Relaxed surfaces of CuSc2ZnGaO6 (P2/m)

Miller indices refer to the conventional cell with roughly a = 5.6 Å, b = 3.2 Å, c = 14.3 Å, beta = 90.1°. A slab's termination, or an adsorbate's site, needn't be the most stable one. Unless it was free, the lattice is the bulk crystal's, which may come from another functional.

A (001) slab (2 Cu, 2 Ga, 12 O, 4 Sc and 2 Zn atoms), relaxed in r2SCAN:
22
Lattice="3.2406 0 0 0 5.6297 0 0 0 27.3632" pbc="T T F"
O 1.62 0.853 7.455
O 0 3.829 7.515
Zn 0 1.853 7.836
Ga 1.62 4.714 7.902
O 1.62 4.68 9.803
O 0 1.878 9.875
Sc 1.62 0.95 10.85
Sc 0 3.731 10.868
O 1.62 2.823 11.865
O 0 5.61 11.858
Cu 0 0 13.682
Cu 1.62 2.815 13.682
O 0 0.02 15.505
O 1.62 2.806 15.498
Sc 0 1.898 16.495
Sc 1.62 4.679 16.513
O 0 3.752 17.489
O 1.62 0.95 17.56
Ga 1.62 0.916 19.461
Zn 0 3.777 19.527
O 0 1.801 19.848
O 1.62 4.777 19.908

A (11-1) slab (8 Cu, 8 Ga, 48 O, 16 Sc and 8 Zn atoms), relaxed in r2SCAN:
88
Lattice="6.4958 0 0 -1.5153 14.574 0 0 0 25.3735" pbc="T T F"
O 4.93 10.236 7.344
O 1.714 10.348 7.379
Zn 1.672 8.458 7.909
Ga 4.959 8.511 8.075
O 1.592 6.532 8.221
O 4.989 6.633 8.195
Sc 0.093 11.118 8.327
Sc 3.317 11.134 8.316
O 0.023 1.615 8.412
O 3.269 1.599 8.384
Cu 1.754 14.38 8.702
Cu 4.969 14.381 8.675
O 4.942 12.553 8.829
O 3.345 8.846 8.919
O 0.044 8.91 8.89
O 1.747 12.56 8.895
Sc 1.661 2.642 8.984
Sc 4.879 2.633 9.004
Zn 3.274 5.964 9.05
Ga 0.046 6.002 9.071
O 0.011 4.153 9.415
O 3.281 4.051 9.492
O 3.367 10.949 10.429
O 0.081 11.069 10.405
Ga 3.331 9.022 10.756
Zn 0.079 9.104 10.787
O -0.015 6.684 10.855
O 3.331 6.864 10.875
Sc 1.722 12.209 10.947
Sc 4.976 12.26 10.936
O 1.626 2.342 10.971
O 4.916 2.345 10.995
Cu 1.637 0.561 11.41
Cu 4.878 0.559 11.403
Sc 0.032 3.616 11.631
Sc 3.264 3.582 11.615
O 4.906 8.816 11.682
O 1.757 9.013 11.709
O 0.126 13.355 11.787
O 3.327 13.351 11.758
Zn 1.673 6.603 11.897
Ga 4.896 6.672 11.868
O 1.66 4.678 12.344
O 4.883 4.78 12.273
O 4.966 11.553 13.029
O 1.743 11.451 13.1
Ga 1.73 9.559 13.505
Zn 4.953 9.629 13.476
O 0.005 2.877 13.587
O 3.299 2.88 13.616
O 4.87 7.219 13.664
O 1.72 7.416 13.691
Sc 0.098 12.615 13.743
Sc 3.362 12.649 13.759
Cu 0.009 1.097 13.963
Cu 3.264 1.098 13.97
Sc 1.651 3.971 14.438
Sc 4.905 4.022 14.426
O 1.71 13.886 14.379
O 5.001 13.89 14.403
O 3.295 9.367 14.498
O 0.145 9.548 14.519
Zn 0.051 7.127 14.586
Ga 3.296 7.209 14.618
O 3.26 5.283 14.944
O 0.049 5.163 14.968
O 3.345 12.18 15.881
O 0.119 12.078 15.958
Ga 0.084 10.23 16.302
Zn 3.352 10.267 16.324
Sc 1.747 13.598 16.369
Sc 4.965 13.59 16.39
O 1.684 3.679 16.544
O 4.879 3.671 16.478
O 0.086 7.321 16.483
O 3.282 7.385 16.455
Cu 1.657 1.851 16.698
Cu 4.872 1.851 16.672
O 1.623 0.042 16.961
O 4.873 0.058 16.989
Sc 0.037 5.113 17.047
Sc 3.309 5.097 17.057
O 1.637 9.599 17.178
O 5.034 9.699 17.152
Ga 1.667 7.721 17.299
Zn 4.954 7.773 17.464
O 4.912 5.884 17.994
O 1.696 5.995 18.03

A (201) slab (8 Cu, 8 Ga, 48 O, 16 Sc and 8 Zn atoms), relaxed in r2SCAN:
88
Lattice="3.2406 0 0 0 29.0833 0 0 0 25.4863" pbc="T T F"
O 1.62 9.185 7.418
O 0 23.784 7.355
Zn 0 21.912 7.924
Ga 1.62 7.432 8.092
O 1.62 5.606 8.167
O 0 19.914 8.303
Sc 1.62 24.518 8.329
Sc 0 10.108 8.369
O 1.62 15.133 8.432
O 0 0.499 8.477
Cu 1.62 13.328 8.701
Cu 0 27.787 8.765
O 0 7.813 8.928
O 1.62 11.504 8.856
O 1.62 22.291 8.921
O 0 25.965 8.94
Zn 0 4.886 9.034
Sc 1.62 1.54 9.071
Sc 0 16.143 9.052
Ga 1.62 19.46 9.164
O 0 2.983 9.52
O 1.62 17.62 9.527
O 0 10.007 10.414
O 1.62 24.36 10.485
Ga 1.62 22.425 10.743
Zn 0 8.077 10.832
O 1.62 20.294 10.844
O 0 5.572 11.017
Sc 1.62 11.195 10.995
O 0 15.792 11.021
Sc 0 25.625 10.972
O 1.62 1.298 11.076
Cu 0 14.023 11.487
Cu 1.62 28.579 11.46
Sc 0 2.591 11.636
Sc 1.62 17.021 11.747
O 0 22.342 11.666
O 1.62 7.748 11.766
O 1.62 26.78 11.78
O 0 12.25 11.866
Ga 1.62 5.605 11.961
Zn 0 20.062 11.966
O 1.62 3.709 12.428
O 0 18.134 12.382
O 1.62 10.311 13.058
O 0 24.969 13.105
Ga 1.62 8.414 13.525
Zn 0 23.041 13.521
O 0 1.769 13.62
O 1.62 6.272 13.72
O 1.62 16.322 13.706
Sc 1.62 26.082 13.739
Sc 0 11.428 13.85
O 0 20.761 13.82
Cu 1.62 14.523 14.027
Cu 0 29.079 13.999
O 1.62 12.721 14.41
Sc 1.62 2.825 14.491
O 0 8.447 14.47
Sc 0 17.478 14.515
O 0 27.31 14.465
O 1.62 22.809 14.643
Zn 0 5.942 14.654
Ga 1.62 20.678 14.743
O 1.62 18.743 15.002
O 0 4.012 15.072
O 0 11.036 15.966
O 1.62 25.483 15.959
Ga 1.62 23.642 16.323
Sc 1.62 12.48 16.416
Sc 0 26.96 16.434
Zn 0 9.134 16.453
O 0 17.137 16.547
O 1.62 2.516 16.63
O 0 6.206 16.559
O 1.62 20.812 16.565
Cu 0 15.316 16.721
Cu 1.62 0.691 16.785
O 0 13.52 17.01
Sc 0 3.912 17.117
O 1.62 27.97 17.054
Sc 1.62 18.585 17.157
O 0 23.189 17.183
O 1.62 8.413 17.319
Ga 1.62 6.587 17.395
Zn 0 21.191 17.562
O 1.62 4.835 18.068
O 0 19.318 18.132
